Relaxed structures: Pm-3m TiRu(100) on Fm-3m TiN(100)

1 cell of TiRu(100) on 1 of TiN(100), with [001] along [011]; the film is strained by −2.3% and −2.3% in the plane and +1.0% along its normal. The learned potential PET-MAD placed the film on the substrate, for up to three pairs of terminations. DFT then relaxed up to 6 Å on each side of the interface, with the rest of the substrate held and the rest of the film rigid, and the same atoms of each slab alone.

The interface (6 N, 4 Ru and 10 Ti atoms), relaxed in r2SCAN+rVV10:
20
Lattice="2.9929 0 0 0 2.9929 0 0 0 38.4" pbc="T T F"
N 0.001 2.993 7.571
Ti 1.496 1.494 7.754
N 1.496 1.495 9.735
Ti 2.991 2.991 9.755
Ti 1.494 1.496 11.835
N 2.992 2.992 11.864
N 1.495 1.496 13.947
Ti 2.992 0 13.957
Ti 1.496 1.497 16.032
N 2.992 0 16.118
N 1.496 1.498 18.116
Ti 0 0.001 18.282
Ru 1.497 1.498 20.173
Ti 0.001 0.002 21.632
Ru 1.498 1.499 23.215
Ti 0.001 0.003 24.747
Ru 1.498 1.5 26.296
Ti 0.002 0.005 27.83
Ru 1.497 1.497 29.413
Ti 0.001 0.006 30.889

The strained slab of Pm-3m TiRu(100) alone (4 Ru and 4 Ti atoms), relaxed in r2SCAN+rVV10:
8
Lattice="2.9929 0 0 0 2.9929 0 0 0 24" pbc="T T F"
Ru 1.502 1.507 6.672
Ti 0.006 0.011 8.02
Ru 1.502 1.507 9.623
Ti 0.006 0.011 11.139
Ru 1.502 1.507 12.687
Ti 0.006 0.012 14.221
Ru 1.502 1.505 15.804
Ti 0.005 0.014 17.28

The interface (6 N, 4 Ru and 10 Ti atoms), relaxed in r2SCAN+rVV10:
20
Lattice="2.9929 0 0 0 2.9929 0 0 0 38.4" pbc="T T F"
N 0.001 2.993 7.597
Ti 1.496 1.494 7.78
N 1.496 1.495 9.761
Ti 2.991 2.991 9.781
Ti 1.494 1.496 11.861
N 2.992 2.992 11.89
N 1.495 1.495 13.973
Ti 2.991 2.992 13.985
Ti 1.495 1.496 16.11
N 2.992 2.992 16.067
Ti 2.992 2.991 18.109
N 1.496 1.495 18.209
Ti 1.496 1.495 20.231
Ru 0 2.991 21.713
Ti 1.497 1.494 23.28
Ru 0.001 2.99 24.804
Ti 1.497 1.494 26.373
Ru 0.001 2.989 27.855
Ti 1.496 1.491 29.501
Ru 2.993 2.989 30.776

The strained slab of Pm-3m TiRu(100) alone (4 Ru and 4 Ti atoms), relaxed in r2SCAN+rVV10:
8
Lattice="2.9929 0 0 0 2.9929 0 0 0 24" pbc="T T F"
Ti 1.508 1.485 6.755
Ru 0.012 2.982 8.177
Ti 1.509 1.486 9.791
Ru 0.012 2.982 11.306
Ti 1.509 1.486 12.874
Ru 0.013 2.981 14.357
Ti 1.508 1.483 16.002
Ru 0.012 2.98 17.277
